Relaxed structures: Ru2Si on Ga2AsSb(001)

The contact is strained to fit the semiconductor's face, in one or more orientations, and the learned potential PET-MAD chose the terminations. DFT then relaxed each cell, with the semiconductor's middle held.

A periodic cell with two interfaces (As24Ga55Ru70Sb24Si40), relaxed in r2SCAN:
213
Lattice="4.1757 8.3514 0 -8.3514 8.3514 0 3.436 -4.5237 38.731" pbc="T T T"
Ga -2.088 2.088 0
Ga -6.264 6.264 0
Ga -2.088 6.264 0
Ga 2.088 6.264 0
Ga -6.264 10.439 0
Ga -2.088 10.439 0
Sb 0 2.088 1.579
Sb -4.176 6.264 1.579
Sb 0 6.264 1.579
Sb -4.176 10.439 1.579
Sb 0 10.439 1.579
Sb -4.176 14.615 1.579
Ga 0 0 3.158
Ga -4.176 4.176 3.158
Ga 0 4.176 3.158
Ga -4.176 8.351 3.158
Ga 0 8.351 3.158
Ga -4.176 12.527 3.158
As -2.088 4.176 4.531
As 2.088 4.176 4.531
As -6.264 8.351 4.531
As -2.088 8.351 4.531
As 2.088 8.351 4.531
As -2.088 12.527 4.531
Ga -2.106 2.074 5.884
Ga -6.227 6.278 5.882
Ga -2.041 10.405 5.876
Ga -6.266 10.45 5.886
Ga -2.098 6.271 5.967
Ga 2.053 6.282 5.962
Sb -4.14 10.44 7.381
Sb -0.033 2.11 7.465
Sb -4.214 6.223 7.548
Sb 4.224 6.519 7.455
Sb 0.022 10.331 7.51
Sb -0.03 6.274 7.644
Ga -4.004 12.661 8.72
Ga -4.229 8.41 9.034
Ga -4.266 4.039 9.077
Ga 0.196 0.176 9.221
Ga -0.085 4.108 9.168
Ga -0.111 8.353 9.293
As 2.309 4.042 9.972
As -2.177 12.465 10.353
As -2.268 8.186 10.476
As -2.349 3.726 10.617
As -5.331 8.338 11.306
As 1.182 7.904 11.479
Ga -1.816 6.029 11.594
Ga 0.307 0.684 11.667
Ga -5.538 5.901 11.727
Ga -4.719 11.207 11.706
Ga 2.294 5.505 11.853
Ga -0.991 10.294 12.463
Ru -3.327 9.001 12.69
Si -2.297 2.602 12.79
Ru -2.658 11.967 12.871
Ru -3.591 4.691 12.955
Ru 2.2 1.467 13.121
Si 4.521 5.744 13.131
Ru 0.178 6.219 13.082
Ru 3.043 7.621 13.104
Si 0.839 3.736 13.161
Si -3.887 6.947 13.6
Si -1.384 8.004 13.62
Ru 0.762 9.063 13.623
Ru -0.374 1.897 13.87
Ru 3.038 4.055 13.998
Ru -5.947 5.886 14.23
Si 1.001 -0.205 14.362
Si -1.647 5.156 14.369
Si -4.132 10.439 14.477
Si -0.836 12.085 14.646
Si 1.615 6.809 14.837
Ru -2.68 3.049 15.134
Ru -1.729 9.848 15.107
Ru -5.024 8.288 15.192
Ru 0.5 4.562 15.313
Ru 3.996 6.311 15.373
Ru 1.844 2.18 15.75
Ru -3.581 5.825 15.732
Ru 2.792 8.737 15.746
Ru -3.061 12.29 15.736
Ru -0.758 7.049 15.782
Si 0.49 9.176 16.105
Si -0.476 2.469 16.537
Si 2.968 4.154 16.521
Si -6.016 5.846 16.67
Si -2.791 7.918 16.69
Ru 1.114 -0.282 16.863
Ru -1.535 4.633 17.044
Ru 1.82 6.3 17.045
Ru -3.911 9.999 16.955
Ru -0.57 11.801 16.968
Ru -2.579 2.105 17.776
Ru -4.794 7.529 17.818
Ru -1.18 9.339 17.774
Ru 0.988 3.832 17.869
Ru 4.409 5.516 17.927
Si 2.365 1.357 18.1
Si 3.31 7.7 18.186
Si -2.576 11.491 18.175
Si -0.093 6.029 18.298
Si -3.294 4.36 18.553
Ru 0.062 1.446 18.87
Ru -2.337 6.643 18.863
Ru 3.468 3.242 19.034
Ru -5.574 5.084 19.016
Ru 1.063 8.137 19.021
Ru 1.41 -0.885 19.453
Ru -3.437 9.257 19.567
Ru -1.096 4.03 19.677
Ru 2.142 5.601 19.673
Ru -0.255 10.786 19.89
Si -1.242 8.589 20.134
Si -2.104 1.876 20.21
Si 1.253 3.428 20.272
Si -4.702 7.349 20.278
Si 4.389 5.702 20.496
Ru -2.745 11.842 20.622
Ru 2.35 1.303 20.69
Ru -0.294 6.473 20.677
Ru 3.178 7.987 20.731
Ru -3.576 5.063 20.769
Ru -0.182 2.055 21.54
Ru 3.211 3.947 21.644
Ru -6.048 5.933 21.607
Ru -2.732 7.331 21.567
Ru 0.692 8.848 21.558
Si -4.064 10.142 21.902
Si 1.723 6.667 22.004
Si 0.971 -0.054 22.121
Si -1.635 5.119 22.149
Si -0.814 12.073 22.108
Ru -1.769 9.886 22.249
Ru 0.682 4.598 22.421
Ru -2.687 3.023 22.614
Ru 3.947 6.382 22.899
Ru 3.255 -0.22 22.96
Ru -0.644 7.256 23.245
Ru 1.978 2.195 23.274
Ru 5.322 4.134 23.253
Ru 2.617 8.834 23.382
Ru -3.933 5.599 23.477
Si -0.388 2.56 23.798
Si -2.828 7.907 23.893
Si 0.288 9.339 23.888
Si 2.067 -2.089 24.042
Si 3.02 4.125 24.125
Ru -3.602 10.123 24.377
Ru -1.084 4.764 24.538
Ru 1.663 6.09 24.485
Ru -0.814 11.315 24.486
Ru 1.004 -0.078 24.715
Si -2.716 3.217 25.044
Si 2.681 1.331 25.395
Ru 4.301 5.635 25.518
Si -0.164 6.843 25.538
Si 2.982 7.777 25.463
Si 5.547 3.636 25.665
Ru -4.38 7.506 25.686
Ru -1.367 8.752 25.703
Ga 0.918 3.367 25.765
Ga -4.707 4.969 25.826
Ru -1.079 1.709 25.968
Ga -2.314 6.21 26.44
Ru 3.371 3.23 26.601
Ga 0.818 9.538 26.633
Ga 1.704 -1.284 26.83
Ga 1.777 5.451 26.979
Ga -3.469 9.551 26.96
Sb 3.933 5.824 28.448
Sb -4.525 6.2 28.374
Sb -1.153 9.888 28.403
Sb -0.361 1.738 28.477
Sb -0.553 5.837 28.494
Sb 2.613 1.84 28.711
Ga -0.786 12.201 29.786
Ga 3.449 7.989 30.004
Ga -0.705 3.79 30.112
Ga -0.74 7.915 30.086
Ga 3.409 -0.241 30.179
Ga 3.443 3.813 30.209
As -2.884 3.81 31.335
As 5.591 3.806 31.424
As 1.359 8.03 31.416
As 1.306 -0.378 31.5
As 1.334 3.917 31.548
As -2.819 8.001 31.487
Ga 5.545 1.736 32.837
Ga 1.347 1.759 32.839
Ga -2.846 5.873 32.802
Ga 5.529 5.881 32.838
Ga 1.343 10.118 32.793
Ga 1.342 5.998 32.857
Sb 3.436 -2.436 34.405
Sb -0.74 1.74 34.405
Sb 3.436 1.74 34.405
Sb -0.74 5.916 34.405
Sb 3.436 5.916 34.405
Sb -0.74 10.091 34.405
Ga 3.436 -0.348 35.983
Ga -0.74 3.828 35.983
Ga 3.436 3.828 35.983
Ga -0.74 8.003 35.983
Ga 3.436 8.003 35.983
Ga -0.74 12.179 35.983
As 1.348 -0.348 37.357
As -2.828 3.828 37.357
As 1.348 3.828 37.357
As 5.524 3.828 37.357
As -2.828 8.003 37.357
As 1.348 8.003 37.357
